Relaxed surfaces of BaAu2Sn2 (P4/nmm)

Miller indices refer to the conventional cell with roughly a = 4.8 Å, c = 11.2 Å. A slab's termination, or an adsorbate's site, needn't be the most stable one. Unless it was free, the lattice is the bulk crystal's, which may come from another functional.

A (112) slab (12 Au, 6 Ba and 12 Sn atoms), relaxed in r2SCAN with the first 10 atoms held:
30
Lattice="6.8518 0 0 0 13.141 0 0 0 23.1207" pbc="T T F"
Sn 3.426 9.861 10.823
Au 3.426 3.352 10.861
Ba 0 10.992 11.514
Sn 1.713 1.212 11.56
Sn 5.139 1.212 11.56
Ba 0 4.572 11.607
Au 1.713 7.782 11.56
Au 5.139 7.782 11.56
Sn 3.426 5.703 12.297
Au 3.426 12.213 12.26
Sn 0 11.713 7.711
Au 0 4.903 8.424
Sn 1.877 2.878 8.528
Sn 4.974 2.878 8.528
Ba 3.426 12.696 8.519
Ba 3.426 6.383 8.715
Au 1.518 9.753 8.858
Au 5.333 9.753 8.858
Au 0 0.844 9.313
Sn 0 7.445 9.374
Sn 0 8.119 13.746
Au 0 1.579 13.808
Au 1.518 5.811 14.262
Au 5.333 5.811 14.262
Ba 3.426 9.181 14.406
Ba 3.426 2.868 14.602
Sn 1.877 12.686 14.593
Sn 4.974 12.686 14.593
Au 0 10.661 14.697
Sn 0 3.852 15.41

A (112) slab with CO2H added as an adsorbate (12 Au, 6 Ba, 1 C, 1 H, 2 O and 12 Sn atoms), relaxed in r2SCAN with the first 18 atoms held:
34
Lattice="6.8518 0 0 0 13.141 0 0 0 23.1207" pbc="T T F"
Sn 0 11.713 6.461
Au 0 4.903 7.174
Sn 1.877 2.878 7.278
Sn 4.974 2.878 7.278
Ba 3.426 12.696 7.269
Ba 3.426 6.383 7.465
Au 1.518 9.753 7.608
Au 5.333 9.753 7.608
Au 0 0.844 8.063
Sn 0 7.445 8.124
Au 3.426 3.352 9.611
Sn 3.426 9.861 9.573
Sn 1.713 1.212 10.31
Sn 5.139 1.212 10.31
Au 1.713 7.782 10.31
Au 5.139 7.782 10.31
Ba 0 10.992 10.264
Ba 0 4.572 10.357
Au 3.42 12.249 10.896
Sn 3.439 5.703 11.037
Sn 6.849 8.179 12.497
Au 0.011 1.501 12.552
Au 1.507 5.887 12.937
Au 5.231 6.002 13.064
Ba 3.435 9.207 13.165
Sn 1.918 12.675 13.302
Sn 4.948 12.693 13.292
Ba 3.378 2.888 13.499
Au 0.001 10.704 13.457
Sn 6.77 3.898 13.905
C 1.083 3.743 15.818
O 2.173 3.176 15.889
O 0.572 4.33 16.91
H 1.217 4.203 17.631

A (112) slab with CO2H added as an adsorbate (12 Au, 6 Ba, 1 C, 1 H, 2 O and 12 Sn atoms), relaxed in r2SCAN with the first 18 atoms held:
34
Lattice="6.8518 0 0 0 13.141 0 0 0 23.1207" pbc="T T F"
Sn 0 11.713 6.461
Au 0 4.903 7.174
Sn 1.877 2.878 7.278
Sn 4.974 2.878 7.278
Ba 3.426 12.696 7.269
Ba 3.426 6.383 7.465
Au 1.518 9.753 7.608
Au 5.333 9.753 7.608
Au 0 0.844 8.063
Sn 0 7.445 8.124
Au 3.426 3.352 9.611
Sn 3.426 9.861 9.573
Sn 1.713 1.212 10.31
Sn 5.139 1.212 10.31
Au 1.713 7.782 10.31
Au 5.139 7.782 10.31
Ba 0 10.992 10.264
Ba 0 4.572 10.357
Au 3.419 12.248 10.894
Sn 3.448 5.703 11.039
Sn 6.839 8.183 12.499
Au 0.01 1.501 12.551
Au 1.504 5.899 12.921
Au 5.234 6.001 13.08
Ba 3.429 9.212 13.173
Sn 1.918 12.68 13.302
Sn 4.947 12.696 13.289
Ba 3.375 2.897 13.519
Au 0.002 10.708 13.457
Sn 6.774 3.896 13.903
C 1.153 3.911 15.794
O 2.203 3.286 15.879
H 6.815 5.102 16.642
O 0.806 4.676 16.845

A (112) slab with CO2H added as an adsorbate (12 Au, 6 Ba, 1 C, 1 H, 2 O and 12 Sn atoms), relaxed in r2SCAN with the first 18 atoms held:
34
Lattice="6.8518 0 0 0 13.141 0 0 0 23.1207" pbc="T T F"
Sn 0 11.713 6.461
Au 0 4.903 7.174
Sn 1.877 2.878 7.278
Sn 4.974 2.878 7.278
Ba 3.426 12.696 7.269
Ba 3.426 6.383 7.465
Au 1.518 9.753 7.608
Au 5.333 9.753 7.608
Au 0 0.844 8.063
Sn 0 7.445 8.124
Au 3.426 3.352 9.611
Sn 3.426 9.861 9.573
Sn 1.713 1.212 10.31
Sn 5.139 1.212 10.31
Au 1.713 7.782 10.31
Au 5.139 7.782 10.31
Ba 0 10.992 10.264
Ba 0 4.572 10.357
Au 3.426 12.241 10.892
Sn 3.428 5.658 11.072
Sn 6.85 8.162 12.449
Au 6.848 1.51 12.53
Au 1.454 5.836 12.929
Au 5.402 5.827 12.931
Sn 1.928 12.695 13.3
Sn 4.947 12.655 13.293
Ba 3.43 8.989 13.416
Au 0.036 10.688 13.44
Ba 3.436 3.012 13.717
Sn 0.01 3.801 14.05
O 3.442 7.106 15.123
O 3.437 4.892 15.49
C 3.429 6.083 15.861
H 3.408 6.269 16.951

A (112) slab with CO2H added as an adsorbate (12 Au, 6 Ba, 1 C, 1 H, 2 O and 12 Sn atoms), relaxed in r2SCAN with the first 18 atoms held:
34
Lattice="6.8518 0 0 0 13.141 0 0 0 23.1207" pbc="T T F"
Sn 0 11.713 6.461
Au 0 4.903 7.174
Sn 1.877 2.878 7.278
Sn 4.974 2.878 7.278
Ba 3.426 12.696 7.269
Ba 3.426 6.383 7.465
Au 1.518 9.753 7.608
Au 5.333 9.753 7.608
Au 0 0.844 8.063
Sn 0 7.445 8.124
Au 3.426 3.352 9.611
Sn 3.426 9.861 9.573
Sn 1.713 1.212 10.31
Sn 5.139 1.212 10.31
Au 1.713 7.782 10.31
Au 5.139 7.782 10.31
Ba 0 10.992 10.264
Ba 0 4.572 10.357
Au 3.425 12.246 10.9
Sn 3.436 5.702 11.003
Sn 6.839 8.157 12.512
Au 6.851 1.489 12.559
Au 1.582 5.933 12.971
Au 5.228 5.948 13.037
Ba 3.421 9.217 13.167
Sn 1.911 12.67 13.298
Sn 4.939 12.683 13.303
Ba 3.401 2.877 13.487
Au 6.846 10.694 13.453
Sn 6.847 3.925 13.838
O 2.244 3.097 15.812
O 0.114 3.776 15.992
C 1.228 3.375 16.464
H 1.249 3.283 17.562

A (112) slab (12 Au, 6 Ba and 12 Sn atoms), relaxed in r2SCAN with the first 18 atoms held:
30
Lattice="6.8518 0 0 0 13.141 0 0 0 23.1207" pbc="T T F"
Sn 0 11.713 6.461
Au 0 4.903 7.174
Sn 1.877 2.878 7.278
Sn 4.974 2.878 7.278
Ba 3.426 12.696 7.269
Ba 3.426 6.383 7.465
Au 1.518 9.753 7.608
Au 5.333 9.753 7.608
Au 0 0.844 8.063
Sn 0 7.445 8.124
Au 3.426 3.352 9.611
Sn 3.426 9.861 9.573
Sn 1.713 1.212 10.31
Sn 5.139 1.212 10.31
Au 1.713 7.782 10.31
Au 5.139 7.782 10.31
Ba 0 10.992 10.264
Ba 0 4.572 10.357
Au 3.426 12.252 10.909
Sn 3.426 5.702 11.088
Sn 6.85 8.102 12.482
Au 0.004 1.524 12.563
Au 1.496 5.787 13.032
Au 5.355 5.782 13.034
Ba 3.423 9.15 13.163
Sn 1.902 12.656 13.308
Sn 4.955 12.657 13.31
Ba 3.43 2.855 13.361
Au 6.85 10.651 13.436
Sn 0.004 3.794 14.162
